Relaxed crystal structures

Cs2Pb2S3 (I213), relaxed in r2SCAN+rVV10:
{"group": "I2_13", "cell": {"a": 10.451}, "sites": [["Cs", "8a", 0.2229, 0.2229, 0.2229], ["Pb", "8a", 1.0009, 1.0009, 1.0009], ["S", "12b", 0.9548, 0, 0.25]]}
